Relaxed crystal structures

SnGe3O8 (Immm), relaxed in r2SCAN:
{"group": "Immm", "cell": {"a": 5.914, "b": 6.322, "c": 6.424}, "sites": [["Sn", "2a", 0, 0, 0], ["Ge", "2b", 0, 0.5, 0.5], ["Ge", "4f", 0.2527, 0.5, 0], ["O", "4i", 0, 0, 0.3144], ["O", "4j", 0.5, 0, 0.3107], ["O", "8n", 0.2667, 0.1998, 0]]}

Sr2GeTcO6 (Fm-3m), relaxed in r2SCAN:
{"group": "Fm-3m", "cell": {"a": 7.78}, "sites": [["Sr", "8c", 0.25, 0.25, 0.25], ["Tc", "4a", 0, 0, 0], ["Ge", "4b", 0.5, 0.5, 0.5], ["O", "24e", 0.2576, 0, 0]]}

NaSrGeRuO6 (P4/nmm), relaxed in r2SCAN:
{"group": "P4/nmm", "origin": 2, "cell": {"a": 5.397, "c": 7.65}, "sites": [["Na", "2a", 0.75, 0.25, 0], ["Sr", "2b", 0.75, 0.25, 0.5], ["Ru", "2c", 0.25, 0.25, 0.2413], ["Ge", "2c", 0.25, 0.25, 0.7548], ["O", "8j", 0.5041, 0.5041, 0.2541], ["O", "2c", 0.25, 0.25, 0.5048], ["O", "2c", 0.25, 0.25, 0.9958]]}

PdGeTeO6 (P312), relaxed in r2SCAN:
{"group": "P312", "cell": {"a": 5.044, "c": 4.67}, "sites": [["Pd", "1a", 0, 0, 0], ["Ge", "1d", "1/3", "2/3", 0.5], ["Te", "1f", "2/3", "1/3", 0.5], ["O", "6l", 0.3638, 0.995, 0.2763]]}

Li2GeIrO6 (R3), relaxed in r2SCAN:
{"group": "R3", "cell": {"a": 5.009, "c": 14.066}, "sites": [["Li", "3a", 0, 0, 0.37], ["Li", "3a", 0, 0, 0.6419], ["Ge", "3a", 0, 0, 0.1638], ["Ir", "3a", 0, 0, 0.8458], ["O", "9b", 0.3192, 0.0252, 0.2475], ["O", "9b", 0.6719, 0.9717, 0.7646]]}

AgGeAsO6 (P312), relaxed in r2SCAN:
{"group": "P312", "cell": {"a": 4.905, "c": 4.526}, "sites": [["Ag", "1a", 0, 0, 0], ["Ge", "1d", "1/3", "2/3", 0.5], ["As", "1f", "2/3", "1/3", 0.5], ["O", "6l", 0.3718, 0.0072, 0.2777]]}

Li2GeIrO6 (Pnn2), relaxed in r2SCAN:
{"group": "Pnn2", "cell": {"a": 4.967, "b": 4.798, "c": 8.237}, "sites": [["Ir", "2a", 0, 0, 0.99], ["Ge", "2b", 0.5, 0, 0.184], ["Li", "2a", 0, 0, 0.386], ["Li", "2b", 0, 0.5, 0.2691], ["O", "4c", 0.3265, 0.2038, 0.0061], ["O", "4c", 0.8188, 0.2018, 0.1644], ["O", "4c", 0.8434, 0.2521, 0.8323]]}

Li2GeIrO6 (Pnn2), relaxed in HSE06:
{"group": "Pnn2", "cell": {"a": 4.95, "b": 4.811, "c": 8.232}, "sites": [["Ir", "2a", 0, 0, 0.99], ["Ge", "2b", 0.5, 0, 0.1856], ["Li", "2a", 0, 0, 0.3877], ["Li", "2b", 0, 0.5, 0.2642], ["O", "4c", 0.3235, 0.2024, 0.0067], ["O", "4c", 0.8187, 0.1991, 0.1637], ["O", "4c", 0.8453, 0.25, 0.8328]]}

Na2GeIrO6 (P21/c), relaxed in r2SCAN:
{"group": "P2_1/n", "cell": {"a": 5.223, "b": 5.277, "c": 7.426, "beta": 89.98}, "sites": [["Ir", "2a", 0, 0, 0], ["Ge", "2d", 0, 0, 0.5], ["Na", "4e", 0.5093, 0.9594, 0.2491], ["O", "4e", 0.0812, 0.0145, 0.2529], ["O", "4e", 0.7028, 0.2106, 0.0412], ["O", "4e", 0.2091, 0.2944, 0.958]]}

GaGeRuO6 (P42nm), relaxed in r2SCAN:
{"group": "P4_2nm", "cell": {"a": 4.51, "c": 8.856}, "sites": [["Ga", "2a", 0, 0, 0], ["Ge", "2a", 0, 0, 0.3299], ["Ru", "2a", 0, 0, 0.6666], ["O", "4c", 0.31, 0.31, 0.9939], ["O", "4c", 0.2997, 0.2997, 0.3297], ["O", "4c", 0.3073, 0.3073, 0.6698]]}

LiMgGeOsO6 (Pnn2), relaxed in r2SCAN:
{"group": "Pnn2", "cell": {"a": 5.028, "b": 4.869, "c": 8.249}, "sites": [["Os", "2a", 0, 0, 0.99], ["Ge", "2b", 0.5, 0, 0.1834], ["Li", "2a", 0, 0, 0.4088], ["Mg", "2b", 0, 0.5, 0.2849], ["O", "4c", 0.333, 0.1951, 0.0013], ["O", "4c", 0.8172, 0.2046, 0.1637], ["O", "4c", 0.8376, 0.2513, 0.828]]}

Li2RhGeO6 (Pnn2), relaxed in r2SCAN:
{"group": "Pnn2", "cell": {"a": 4.929, "b": 4.818, "c": 8.218}, "sites": [["Rh", "2a", 0, 0, 0.99], ["Ge", "2b", 0.5, 0, 0.1862], ["Li", "2a", 0, 0, 0.3832], ["Li", "2b", 0, 0.5, 0.2653], ["O", "4c", 0.3262, 0.2041, 0.0076], ["O", "4c", 0.8183, 0.2006, 0.1659], ["O", "4c", 0.8418, 0.2522, 0.833]]}

Li2GeIrO6 (R3), relaxed in r2SCAN:
{"group": "R3", "cell": {"a": 4.967, "c": 13.021}, "sites": [["Ir", "3a", 0, 0, 0], ["Ge", "3a", 0, 0, 0.5035], ["Li", "3a", 0, 0, 0.2869], ["Li", "3a", 0, 0, 0.7875], ["O", "9b", 0.0467, 0.3444, 0.0789], ["O", "9b", 0.6628, 0.9608, 0.577]]}

Li2GeIrO6 (P2221), relaxed in r2SCAN:
{"group": "P222_1", "cell": {"a": 8.233, "b": 4.963, "c": 4.809}, "sites": [["Ir", "2a", 0.6608, 0, 0], ["Ge", "2b", 0.861, 0.5, 0], ["Li", "2a", 0.0551, 0, 0], ["Li", "2b", 0.4366, 0.5, 0], ["O", "4e", 0.6727, 0.328, 0.2006], ["O", "4e", 0.8311, 0.82, 0.2025], ["O", "2d", 0.5, 0.8463, 0.25], ["O", "2c", 0, 0.3424, 0.25]]}

Li2GeIrO6 (P2/c), relaxed in r2SCAN:
{"group": "P2/c", "cell": {"a": 4.837, "b": 8.262, "c": 5, "beta": 90.04}, "sites": [["Ir", "2e", 0, 0.1066, 0.25], ["Ge", "2f", 0.5, 0.4225, 0.25], ["Li", "2e", 0, 0.657, 0.25], ["Li", "2f", 0.5, 0.7834, 0.25], ["O", "4g", 0.2034, 0.9256, 0.073], ["O", "4g", 0.3019, 0.417, 0.5643], ["O", "4g", 0.249, 0.7449, 0.599]]}
